Relaxed structures from a DFT study of interstitial H in amorphous Ga-Zn oxide (Ga:Zn = 1:1)

They can include metastable forms and reference structures, such as a clean host or a free molecule. Learned potentials proposed many of the starting structures, and made any amorphous part.

A periodic cell (Ga36HO90Zn36, charge -1), relaxed in r2SCAN:
163
Lattice="12.613 0 0 0 12.613 0 0 0 12.613" pbc="T T T"
O 4.518 8.729 0.032
O 11.966 10.619 0.013
O 10.454 0.625 0.181
O 2.541 10.448 0.198
Zn 6.13 6.948 0.377
O 12.584 7.44 0.524
O 8.694 10.907 0.668
O 6.375 1.195 0.851
Zn 6.739 3.108 0.891
O 6.982 8.635 1.035
O 0.855 3.153 1.072
Zn 9.061 5.259 1.111
O 3.838 0.106 1.205
O 8.538 3.463 1.204
Zn 3.895 2.099 1.262
O 11.106 5.109 1.293
Zn 8.951 8.752 1.301
Zn 0.194 1.354 1.435
Zn 9.458 1.83 1.412
Ga 3.415 9.286 1.477
Ga 4.319 5.306 1.65
Ga 11.984 11.015 1.801
O 0.778 12.216 1.826
O 5.109 3.612 1.87
Ga 5.567 12.519 1.966
O 5.747 6.355 2.239
Ga 0.426 7.874 2.24
O 11.242 2.061 2.374
O 2.718 5.232 2.418
O 8.748 6.742 2.364
O 2.257 8.183 2.439
Ga 8.787 11.503 2.437
Ga 1.837 3.68 2.539
Ga 11.442 3.852 2.594
Zn 2.518 12.219 2.559
O 12.33 9.498 2.819
O 4.596 9.734 2.836
O 6.848 11.484 2.762
O 10.665 11.699 2.818
O 8.743 0.743 2.907
O 2.721 2.084 2.861
Zn 6.577 9.557 2.854
O 8.797 9.656 3.037
Ga 7.155 6.77 3.389
Zn 10.352 6.382 3.517
O 12.294 6.732 3.51
O 5.143 0.78 3.624
O 0.387 3.998 3.642
Zn 5.722 3.969 3.68
Zn 10.642 0.763 3.766
O 10.181 4.389 3.892
Zn 7.146 0.848 4.04
O 2.791 11.278 4.169
Ga 3.782 1.781 4.409
Zn 2.423 7.767 4.35
O 6.941 8.324 4.398
O 6.972 2.74 4.452
O 6.928 5.362 4.55
Ga 12.252 10.023 4.638
Ga 4.198 10.231 4.608
Zn 8.43 3.968 4.741
Ga 0.501 5.54 4.691
Ga 8.931 8.997 4.764
O 4.362 3.473 5.027
O 9.537 7.255 5.026
O 0.015 11.742 5.137
O 2.149 6.067 5.188
O 10.559 9.88 5.273
O 0.846 8.82 5.354
O 10.769 1.588 5.504
O 2.576 1.226 5.596
O 7.742 0.004 5.732
Zn 10.836 3.523 5.665
O 3.548 8.755 5.665
O 5.568 10.647 5.739
Zn 1.835 12.119 5.653
H 8.655 2.533 5.88
Zn 3.232 4.728 6.05
O 12.161 4.867 6.111
Zn 5.995 2.731 6.187
Zn 6.393 5.729 6.387
Zn 6.543 8.969 6.402
O 8.333 9.707 6.435
Zn 11.879 0.277 6.5
Ga 9.037 1.104 6.531
O 9.289 4.626 6.57
Ga 6.216 12.126 6.63
Ga 9.278 6.468 6.651
Ga 1.972 9.3 6.684
O 5.289 1.119 6.873
Ga 9.91 10.532 6.88
O 7.598 7.028 7.144
O 4.544 5.822 7.197
O 2.154 10.987 7.293
O 10.089 12.293 7.319
Zn 2.287 1.76 7.414
O 2.382 3.69 7.426
O 6.523 4.079 7.46
Zn 4.053 7.659 7.547
O 0.513 0.992 7.681
Ga 11.924 5.332 7.847
O 10.777 6.795 7.765
Zn 8.379 3.638 8.084
O 2.248 8.209 8.135
O 5.612 8.645 8.145
O 8.537 1.723 8.218
O 11.014 9.875 8.202
O 6.039 11.913 8.496
Ga 4.956 0.9 8.749
O 11.289 3.83 8.706
Ga 5.097 4.695 8.681
O 3.14 0.6 8.786
O 0.807 5.817 8.818
Zn 12.361 2.134 8.937
Ga 10.726 8.229 8.935
Zn 7.063 7.494 8.995
Ga 2.356 11.585 9.047
Ga 1.978 4.336 9.053
O 4.829 2.857 9.169
Zn 5.521 10.244 9.301
Zn 9.239 0.457 9.417
Ga 1.163 7.529 9.466
Zn 11.667 11.291 9.532
O 9.015 7.903 9.634
O 6.244 5.808 9.701
O 11.181 0.731 9.838
O 3.472 5.065 9.865
O 1.22 2.98 10.013
O 8.752 4.287 9.951
O 12.19 8.249 10.079
O 0.903 11.249 10.119
O 3.724 10.726 10.173
Ga 10.547 4.184 10.384
O 9.89 11.028 10.441
O 6.785 9.397 10.661
O 5.068 0.822 10.824
Zn 8.734 9.521 10.768
Ga 7.235 4.795 10.88
O 2.325 7.558 10.888
Ga 4.668 2.696 10.982
O 8.196 0.348 11.109
O 10.984 5.82 11.149
Zn 9.356 6.856 11.328
Zn 3.115 9.229 11.269
Ga 11.539 1.368 11.516
Ga 2.943 5.905 11.46
O 11.384 3.163 11.61
O 6.227 3.464 11.623
Ga 6.569 0.356 11.827
Ga 1.392 3.022 11.871
O 1.311 5.058 11.903
O 0.682 1.068 12.044
Zn 11.745 8.815 11.98
Zn 3.908 11.826 11.973
Ga 9.491 11.894 12.02
Zn 0.974 11.62 12.085
O 3.282 2.825 12.16
O 7.794 5.995 12.203
O 9.801 8.498 12.232
Ga 6.155 9.646 12.368
Ga 12.255 5.688 12.534
O 4.409 5.911 12.535
O 5.776 11.409 12.559

A periodic cell (Ga36HO90Zn36, charge -1), relaxed in HSE06:
163
Lattice="12.613 0 0 0 12.613 0 0 0 12.613" pbc="T T T"
O 4.506 8.742 0.034
O 11.972 10.603 0.033
O 10.454 0.627 0.173
O 2.535 10.452 0.21
Zn 6.155 6.927 0.384
O 12.582 7.432 0.534
O 8.697 10.904 0.667
O 6.345 1.197 0.839
Zn 6.736 3.104 0.875
O 6.971 8.634 1.023
O 0.87 3.146 1.067
Zn 9.068 5.248 1.116
O 3.845 0.096 1.221
O 8.53 3.459 1.207
Zn 3.909 2.096 1.265
O 11.115 5.099 1.292
Zn 8.935 8.759 1.293
Zn 0.19 1.356 1.43
Zn 9.46 1.833 1.406
Ga 3.412 9.28 1.482
Ga 4.327 5.306 1.643
Ga 11.986 11.014 1.815
O 0.765 12.222 1.846
O 5.12 3.622 1.872
Ga 5.567 12.532 1.98
O 5.755 6.349 2.24
Ga 0.424 7.876 2.244
O 11.239 2.07 2.369
O 2.729 5.228 2.403
O 8.745 6.734 2.367
O 2.249 8.187 2.442
Ga 8.78 11.497 2.432
Ga 1.842 3.686 2.53
Ga 11.446 3.853 2.599
Zn 2.509 12.212 2.557
O 6.84 11.479 2.746
O 12.336 9.498 2.829
Zn 6.57 9.555 2.847
O 4.587 9.716 2.843
O 10.655 11.697 2.812
O 8.733 0.733 2.89
O 2.734 2.103 2.861
O 8.795 9.658 3.036
Ga 7.157 6.769 3.392
Zn 10.351 6.38 3.524
O 12.297 6.731 3.511
O 5.154 0.802 3.623
O 0.394 4.003 3.629
Zn 10.623 0.77 3.747
Zn 5.725 3.965 3.688
O 10.187 4.388 3.892
Zn 7.157 0.863 4.047
O 2.807 11.281 4.169
Ga 3.784 1.789 4.408
Zn 2.422 7.765 4.358
O 6.944 8.324 4.387
O 6.986 2.751 4.461
O 6.924 5.37 4.554
Ga 12.259 10.014 4.647
Ga 4.199 10.224 4.609
Zn 8.43 3.989 4.748
Ga 0.502 5.537 4.686
Ga 8.933 8.997 4.756
O 4.367 3.47 5.033
O 9.536 7.26 5.027
O 0.027 11.726 5.147
O 2.152 6.053 5.17
O 10.567 9.865 5.272
O 0.851 8.818 5.366
O 10.741 1.591 5.489
O 2.586 1.217 5.589
O 7.728 0.017 5.744
Zn 10.835 3.525 5.667
O 3.547 8.758 5.668
O 5.562 10.657 5.737
Zn 1.847 12.108 5.655
H 8.641 2.546 5.93
Zn 3.236 4.728 6.059
O 12.167 4.868 6.107
Zn 6.003 2.73 6.192
Zn 6.404 5.725 6.399
Zn 6.55 8.989 6.397
O 8.34 9.714 6.417
Zn 11.873 0.29 6.473
Ga 9.035 1.096 6.542
O 9.295 4.636 6.568
Ga 9.286 6.473 6.649
Ga 6.202 12.134 6.632
Ga 1.977 9.295 6.691
O 5.288 1.124 6.882
Ga 9.916 10.528 6.869
O 7.611 7.027 7.144
O 4.55 5.819 7.207
O 2.152 10.977 7.303
O 10.098 12.285 7.295
Zn 2.276 1.764 7.4
O 2.382 3.696 7.436
O 6.526 4.077 7.469
Zn 4.055 7.656 7.555
O 0.493 1.029 7.652
Ga 11.931 5.336 7.84
O 10.785 6.798 7.758
Zn 8.384 3.627 8.079
O 2.245 8.199 8.133
O 5.617 8.646 8.135
O 8.547 1.713 8.228
O 10.998 9.874 8.205
O 6.02 11.912 8.491
Ga 4.942 0.899 8.749
O 11.294 3.845 8.707
Ga 5.1 4.694 8.685
O 3.131 0.596 8.779
O 0.809 5.814 8.815
Zn 12.359 2.14 8.943
Ga 10.732 8.227 8.929
Zn 7.064 7.491 8.985
Ga 1.981 4.336 9.061
Ga 2.357 11.582 9.05
O 4.821 2.863 9.17
Zn 5.517 10.242 9.301
Zn 9.232 0.471 9.448
Ga 1.163 7.521 9.465
Zn 11.655 11.301 9.523
O 9.024 7.906 9.629
O 6.249 5.803 9.7
O 11.18 0.736 9.843
O 8.758 4.286 9.948
O 3.469 5.068 9.87
O 1.217 2.989 10.024
O 12.192 8.245 10.07
O 0.897 11.26 10.11
O 3.714 10.72 10.174
Ga 10.551 4.189 10.379
O 9.88 11.039 10.448
O 6.783 9.396 10.661
O 5.074 0.828 10.81
Zn 8.735 9.519 10.764
Ga 7.244 4.792 10.871
O 2.322 7.554 10.884
Ga 4.675 2.693 10.978
O 8.189 0.354 11.133
O 10.988 5.814 11.159
Zn 9.364 6.858 11.317
Zn 3.103 9.229 11.28
Ga 11.538 1.372 11.516
Ga 2.944 5.908 11.462
O 11.369 3.158 11.6
O 6.228 3.471 11.611
Ga 6.555 0.351 11.825
Ga 1.408 3.018 11.874
O 1.317 5.058 11.913
O 0.675 1.065 12.046
Zn 11.741 8.803 11.987
Zn 3.909 11.805 11.993
Ga 9.485 11.899 12.026
Zn 0.952 11.612 12.078
O 3.293 2.812 12.157
O 7.809 5.984 12.194
O 9.797 8.496 12.228
Ga 6.143 9.64 12.36
Ga 12.261 5.683 12.538
O 4.408 5.921 12.536
O 5.777 11.403 12.539

A periodic cell (Ga36HO90Zn36, charge -1), relaxed in r2SCAN:
163
Lattice="12.613 0 0 0 12.613 0 0 0 12.613" pbc="T T T"
O 4.499 8.731 0.046
O 10.413 0.622 0.071
O 12.025 10.623 0.051
O 2.571 10.493 0.214
Zn 6.08 6.96 0.399
O 12.57 7.495 0.546
O 8.621 10.982 0.619
O 6.653 1.154 0.729
Zn 6.758 3.106 0.83
O 0.914 3.133 1.072
Zn 9.073 5.298 1.097
O 6.953 8.65 1.071
O 3.931 0.153 1.228
Zn 3.709 2.11 1.189
Zn 9.492 1.774 1.306
O 8.585 3.457 1.287
O 11.112 5.112 1.258
Zn 0.222 1.348 1.407
Zn 8.927 8.698 1.365
Ga 3.399 9.287 1.498
O 5.011 3.505 1.678
Ga 4.354 5.25 1.708
Ga 12.024 11.035 1.822
Ga 5.691 0.053 1.883
O 0.817 12.236 1.875
O 11.251 2.053 2.317
O 5.763 6.328 2.254
Ga 0.376 7.898 2.281
O 8.742 6.766 2.381
Ga 8.794 11.54 2.383
Ga 11.472 3.848 2.543
O 2.758 5.209 2.497
O 2.213 8.213 2.467
Ga 1.849 3.674 2.569
Zn 2.564 12.268 2.569
O 10.658 11.773 2.741
O 6.828 11.57 2.802
O 8.737 0.81 2.898
O 2.723 2.06 2.921
O 12.284 9.524 2.865
Zn 6.554 9.629 2.87
O 4.57 9.706 2.872
O 8.776 9.72 3.026
Zn 5.907 3.252 3.421
Ga 7.132 6.828 3.382
O 5.354 1.159 3.524
Zn 8.314 3.411 3.508
O 12.269 6.703 3.52
O 0.376 3.984 3.63
Zn 10.31 6.349 3.572
Zn 10.645 0.804 3.748
O 10.088 4.319 3.752
Zn 7.214 0.711 4.157
O 2.883 11.413 4.215
H 6.927 4.727 4.397
Zn 2.384 7.733 4.365
O 6.952 8.386 4.388
Ga 3.812 1.809 4.469
Ga 4.16 10.204 4.639
Ga 0.48 5.506 4.715
Ga 12.201 10.096 4.671
O 7.042 5.632 4.785
Ga 8.912 9.051 4.769
O 4.6 3.441 5.002
O 9.576 7.33 5.046
O 12.578 11.845 5.122
O 2.139 6.03 5.204
O 10.482 10.05 5.24
O 7.85 2.374 5.273
O 0.785 8.875 5.362
O 10.527 1.68 5.487
O 2.629 1.245 5.648
Zn 10.499 3.668 5.607
O 3.478 8.75 5.675
Zn 1.787 12.176 5.668
O 5.531 10.611 5.772
O 7.766 12.378 5.784
Zn 3.348 4.713 5.983
O 12.052 4.856 6.064
Zn 6.179 2.756 6.268
Ga 8.879 1.164 6.394
Zn 6.545 8.949 6.441
Zn 11.749 0.386 6.47
O 8.335 9.663 6.49
Zn 6.369 5.789 6.565
Ga 9.241 6.526 6.654
Ga 1.912 9.315 6.7
Ga 6.191 12.072 6.678
O 9.345 4.71 6.765
O 5.349 1.124 6.863
Ga 9.845 10.61 6.892
O 4.499 5.848 7.239
O 7.59 7.11 7.221
O 2.118 11.01 7.282
Zn 2.265 1.81 7.445
O 2.435 3.73 7.383
O 10.013 12.372 7.351
O 0.463 1.077 7.575
O 6.492 4.134 7.576
Zn 3.994 7.68 7.577
O 10.777 6.882 7.738
Ga 11.818 5.345 7.8
O 8.496 1.863 8.052
Zn 8.376 3.773 8.149
O 11.014 9.917 8.146
O 2.198 8.243 8.158
O 5.557 8.654 8.169
O 5.991 11.909 8.533
Ga 4.929 0.923 8.728
O 11.273 3.852 8.739
Ga 5.038 4.719 8.739
O 3.117 0.605 8.773
O 0.745 5.833 8.764
Zn 12.335 2.178 8.878
Ga 10.707 8.289 8.923
Ga 1.945 4.386 8.991
Ga 2.36 11.578 9.04
Zn 7.032 7.556 9.075
Zn 9.261 0.593 9.226
O 4.776 2.859 9.173
Zn 5.485 10.235 9.324
Ga 1.112 7.522 9.472
Zn 11.673 11.27 9.499
O 9.022 7.898 9.665
O 11.166 0.725 9.779
O 6.206 5.85 9.753
O 1.203 3.01 9.948
O 3.426 5.098 9.864
O 8.765 4.273 10.05
O 12.161 8.288 10.085
O 0.901 11.269 10.1
O 3.702 10.72 10.181
Ga 10.582 4.199 10.421
O 10.052 10.814 10.542
O 6.772 9.342 10.668
O 5.079 0.818 10.818
Zn 8.718 9.473 10.836
O 8.223 0.201 10.865
Ga 7.219 4.829 10.895
O 2.29 7.56 10.894
Ga 4.655 2.68 10.983
O 10.999 5.841 11.16
Zn 9.36 6.848 11.335
Zn 3.084 9.228 11.285
Ga 11.557 1.342 11.453
Ga 2.93 5.915 11.482
O 11.469 3.145 11.601
O 6.23 3.458 11.588
Ga 6.641 0.304 11.699
Ga 1.319 3.063 11.815
O 1.286 5.079 11.907
Ga 9.495 11.855 11.925
O 0.678 1.049 12.026
Zn 11.694 8.861 11.976
Zn 3.934 11.835 11.973
O 3.205 2.796 12.069
Zn 0.99 11.612 12.058
O 7.784 6.001 12.241
O 9.779 8.461 12.309
Ga 6.145 9.639 12.378
Ga 12.263 5.76 12.544
O 5.801 11.415 12.504
O 4.374 5.91 12.585

A periodic cell (Ga36HO90Zn36, charge -1), relaxed in HSE06:
163
Lattice="12.613 0 0 0 12.613 0 0 0 12.613" pbc="T T T"
O 4.491 8.742 0.047
O 10.413 0.624 0.061
O 12.036 10.603 0.069
O 2.571 10.499 0.227
Zn 6.101 6.944 0.402
O 12.572 7.482 0.556
O 8.617 10.989 0.61
O 6.632 1.151 0.72
Zn 6.761 3.101 0.822
O 0.929 3.127 1.065
Zn 9.078 5.287 1.103
O 6.943 8.65 1.059
O 3.942 0.149 1.241
Zn 3.716 2.109 1.194
Zn 9.498 1.774 1.305
O 8.59 3.45 1.261
O 11.12 5.104 1.261
Zn 0.221 1.35 1.403
Zn 8.911 8.685 1.366
Ga 3.4 9.28 1.501
O 5.014 3.513 1.671
Ga 4.357 5.253 1.696
Ga 12.026 11.033 1.832
Ga 5.694 0.073 1.903
O 0.806 12.241 1.89
O 11.254 2.058 2.317
O 5.764 6.326 2.252
Ga 0.377 7.9 2.284
O 8.734 6.756 2.386
Ga 8.79 11.534 2.372
Ga 11.471 3.848 2.547
O 2.762 5.21 2.474
O 2.209 8.216 2.468
Ga 1.849 3.686 2.559
Zn 2.562 12.245 2.557
O 10.652 11.768 2.733
O 6.825 11.57 2.79
O 8.733 0.798 2.886
O 2.73 2.085 2.922
O 12.295 9.526 2.872
Zn 6.549 9.632 2.861
O 4.563 9.698 2.876
O 8.778 9.72 3.021
Zn 5.896 3.273 3.423
Ga 7.127 6.824 3.385
O 5.354 1.16 3.531
Zn 8.311 3.422 3.51
O 12.27 6.708 3.522
O 0.379 3.993 3.617
Zn 10.308 6.349 3.582
Zn 10.632 0.805 3.733
O 10.093 4.321 3.753
Zn 7.224 0.724 4.161
O 2.881 11.399 4.206
H 6.937 4.745 4.436
Zn 2.382 7.734 4.373
O 6.954 8.389 4.374
Ga 3.809 1.82 4.463
Ga 4.159 10.202 4.639
Ga 0.479 5.507 4.709
Ga 12.206 10.086 4.679
O 7.002 5.653 4.799
Ga 8.912 9.05 4.76
O 4.595 3.44 5.008
O 9.566 7.329 5.048
O 12.581 11.828 5.134
O 2.139 6.018 5.184
O 10.491 10.028 5.242
O 7.85 2.369 5.284
O 0.789 8.872 5.373
O 10.516 1.674 5.479
O 2.646 1.228 5.641
Zn 10.501 3.668 5.609
O 3.477 8.755 5.677
Zn 1.794 12.163 5.66
O 5.52 10.623 5.771
O 7.75 12.386 5.793
Zn 3.347 4.719 5.998
O 12.056 4.863 6.061
Zn 6.177 2.755 6.274
Ga 8.877 1.158 6.395
Zn 6.549 8.97 6.438
Zn 11.745 0.39 6.458
O 8.337 9.674 6.468
Zn 6.383 5.792 6.598
Ga 9.247 6.53 6.658
Ga 1.917 9.312 6.704
Ga 6.178 12.08 6.682
O 9.346 4.717 6.761
O 5.349 1.128 6.88
Ga 9.85 10.603 6.882
O 7.605 7.117 7.233
O 4.503 5.846 7.255
O 2.114 11.002 7.289
O 10.012 12.361 7.339
Zn 2.258 1.809 7.427
O 2.432 3.733 7.394
O 0.447 1.115 7.553
O 6.494 4.13 7.589
Zn 3.995 7.678 7.587
O 10.784 6.882 7.736
Ga 11.828 5.35 7.794
O 8.52 1.863 8.049
Zn 8.383 3.77 8.147
O 10.999 9.914 8.15
O 2.194 8.235 8.155
O 5.56 8.657 8.161
O 5.976 11.908 8.53
Ga 4.918 0.922 8.733
O 11.279 3.87 8.74
Ga 5.04 4.717 8.748
O 3.111 0.601 8.767
O 0.751 5.832 8.762
Zn 12.333 2.186 8.885
Ga 10.713 8.286 8.921
Ga 1.948 4.385 8.999
Ga 2.361 11.577 9.04
Zn 7.031 7.562 9.078
Zn 9.263 0.592 9.228
O 4.77 2.864 9.177
Zn 5.481 10.234 9.324
Ga 1.113 7.516 9.47
Zn 11.665 11.271 9.499
O 9.035 7.903 9.666
O 11.166 0.731 9.782
O 6.212 5.846 9.754
O 3.423 5.099 9.87
O 1.2 3.018 9.959
O 8.771 4.279 10.048
O 12.164 8.283 10.079
O 0.899 11.275 10.094
O 3.693 10.714 10.18
Ga 10.585 4.205 10.418
O 10.044 10.828 10.548
O 6.774 9.331 10.665
O 5.086 0.824 10.807
Zn 8.727 9.47 10.842
O 8.216 0.212 10.868
Ga 7.227 4.827 10.89
O 2.288 7.559 10.889
Ga 4.663 2.679 10.982
O 11.004 5.835 11.172
Zn 9.369 6.849 11.327
Zn 3.076 9.23 11.295
Ga 11.555 1.347 11.452
Ga 2.929 5.92 11.482
O 11.457 3.143 11.591
O 6.23 3.466 11.582
Ga 6.633 0.299 11.696
Ga 1.336 3.058 11.818
O 1.294 5.078 11.916
Ga 9.484 11.869 11.923
O 0.669 1.046 12.026
Zn 11.694 8.846 11.987
Zn 3.94 11.82 11.987
O 3.215 2.779 12.066
Zn 0.971 11.605 12.051
O 7.796 5.994 12.233
O 9.778 8.456 12.314
Ga 6.137 9.633 12.366
Ga 12.269 5.75 12.55
O 5.803 11.405 12.473
O 4.372 5.921 12.582

A periodic cell (Ga36HO90Zn36, charge -1), relaxed in r2SCAN:
163
Lattice="12.613 0 0 0 12.613 0 0 0 12.613" pbc="T T T"
O 4.527 8.7 0.005
O 11.982 10.61 -0.001
O 10.378 0.67 0.145
O 2.549 10.434 0.155
O 4.212 5.901 0.277
Zn 6.066 6.787 0.553
O 12.571 7.455 0.583
O 8.614 10.927 0.596
O 6.398 1.193 0.811
Zn 6.649 3.173 0.948
O 6.966 8.561 1.029
O 0.76 3.109 1.093
O 3.872 0.071 1.209
Zn 9.006 5.281 1.189
Zn 3.887 2.067 1.282
O 8.465 3.486 1.301
O 11.1 5.075 1.29
Zn 8.958 8.691 1.314
Zn 0.128 1.313 1.447
Zn 9.411 1.868 1.4
Ga 3.411 9.259 1.437
Ga 11.972 11.004 1.789
O 0.767 12.198 1.808
Ga 3.769 5.016 1.861
O 5.044 3.561 1.989
Ga 5.591 12.55 1.962
O 6.446 5.967 2.236
Ga 0.461 7.924 2.296
O 11.195 2.055 2.411
Ga 1.891 3.674 2.447
O 9.034 6.856 2.374
O 2.29 8.108 2.375
Ga 8.721 11.483 2.376
Ga 11.517 3.843 2.575
Zn 2.487 12.357 2.589
O 6.794 11.421 2.709
O 10.61 11.71 2.737
Zn 6.549 9.496 2.819
O 8.67 0.725 2.862
O 2.654 1.955 2.869
O 12.33 9.527 2.857
O 4.57 9.594 2.855
H 5.177 6.356 2.965
O 8.778 9.667 3.014
O 4.26 6.132 3.317
O 12.406 6.72 3.533
Ga 7.496 6.779 3.495
O 5.211 0.86 3.604
O 0.474 4.007 3.613
Zn 10.518 6.436 3.558
Zn 10.539 0.744 3.725
Zn 5.871 4.133 3.705
O 10.306 4.424 3.926
Zn 7.143 0.963 4.018
Zn 3.02 7.419 4.131
O 2.771 11.279 4.126
Ga 3.811 1.82 4.385
O 6.986 8.336 4.415
Ga 4.14 10.199 4.582
O 7.178 2.791 4.674
Zn 8.556 4.071 4.686
O 7.094 5.431 4.706
Ga 0.571 5.524 4.719
Ga 12.22 10.076 4.674
Ga 8.912 9.047 4.764
O 4.465 3.468 5.016
O 9.509 7.26 5.025
O 12.584 11.846 5.078
O 2.214 6.014 5.2
O 10.492 9.99 5.247
O 10.387 1.65 5.477
O 0.596 8.825 5.516
O 2.654 1.193 5.592
O 3.499 8.7 5.597
Zn 1.832 12.115 5.62
O 7.66 0.028 5.706
Zn 10.911 3.522 5.701
O 5.51 10.65 5.717
Zn 3.317 4.702 6.055
O 12.239 4.829 6.139
Zn 5.99 2.773 6.255
Zn 11.809 0.313 6.447
Zn 6.521 8.99 6.389
Ga 9.002 0.922 6.534
Zn 6.412 5.763 6.478
O 8.305 9.723 6.458
O 9.321 4.551 6.554
Ga 1.92 9.225 6.615
Ga 6.115 12.137 6.613
Ga 9.299 6.427 6.653
O 5.266 1.152 6.896
Ga 9.908 10.459 6.933
O 7.67 6.999 7.245
O 2.123 10.944 7.233
O 4.562 5.83 7.256
O 10.106 12.238 7.339
O 0.346 1.394 7.395
Zn 2.254 1.787 7.363
O 2.512 3.699 7.481
O 6.534 4.099 7.542
Zn 4.044 7.668 7.55
O 10.807 6.764 7.748
Ga 11.98 5.327 7.867
O 8.559 1.793 8.053
Zn 8.387 3.715 8.122
O 2.264 8.225 8.138
O 5.618 8.643 8.113
O 11.013 9.824 8.235
O 5.984 11.918 8.482
O 3.06 0.573 8.731
O 11.254 3.881 8.729
Ga 5.103 4.702 8.746
Ga 4.879 0.907 8.76
O 0.865 5.798 8.833
Zn 12.34 2.194 8.952
Ga 10.759 8.166 8.961
Ga 2.367 11.507 8.996
Ga 2.04 4.323 9.098
Zn 7.07 7.529 9.06
O 4.808 2.854 9.197
Zn 5.533 10.232 9.29
Zn 9.233 0.576 9.382
Ga 1.207 7.516 9.473
Zn 11.645 11.241 9.575
O 9.058 7.88 9.662
O 11.167 0.764 9.797
O 6.243 5.826 9.762
O 1.218 2.978 10.022
O 8.738 4.209 10.006
O 3.504 5.022 10.006
O 12.229 8.223 10.091
O 3.718 10.685 10.12
O 0.89 11.271 10.075
Ga 10.546 4.215 10.418
O 9.874 11.053 10.431
O 6.809 9.317 10.609
O 5.004 0.824 10.82
Zn 8.766 9.513 10.771
Ga 7.234 4.791 10.925
O 2.355 7.523 10.906
O 8.152 0.399 11.013
Ga 4.614 2.711 11.011
O 10.987 5.846 11.167
Zn 3.143 9.204 11.243
Zn 9.347 6.867 11.379
Ga 11.514 1.362 11.498
O 11.418 3.162 11.594
Ga 2.933 5.893 11.579
O 6.156 3.508 11.668
Ga 6.536 0.351 11.784
Ga 1.325 3.009 11.891
O 0.642 1.044 12.038
O 1.285 5.05 11.971
Zn 11.764 8.799 11.997
Zn 3.913 11.795 11.971
Ga 9.415 11.941 11.976
Zn 0.98 11.613 12.066
O 3.223 2.788 12.191
O 7.824 5.979 12.223
O 9.816 8.527 12.237
Ga 6.183 9.574 12.334
O 5.791 11.355 12.426
Ga 12.235 5.714 12.573
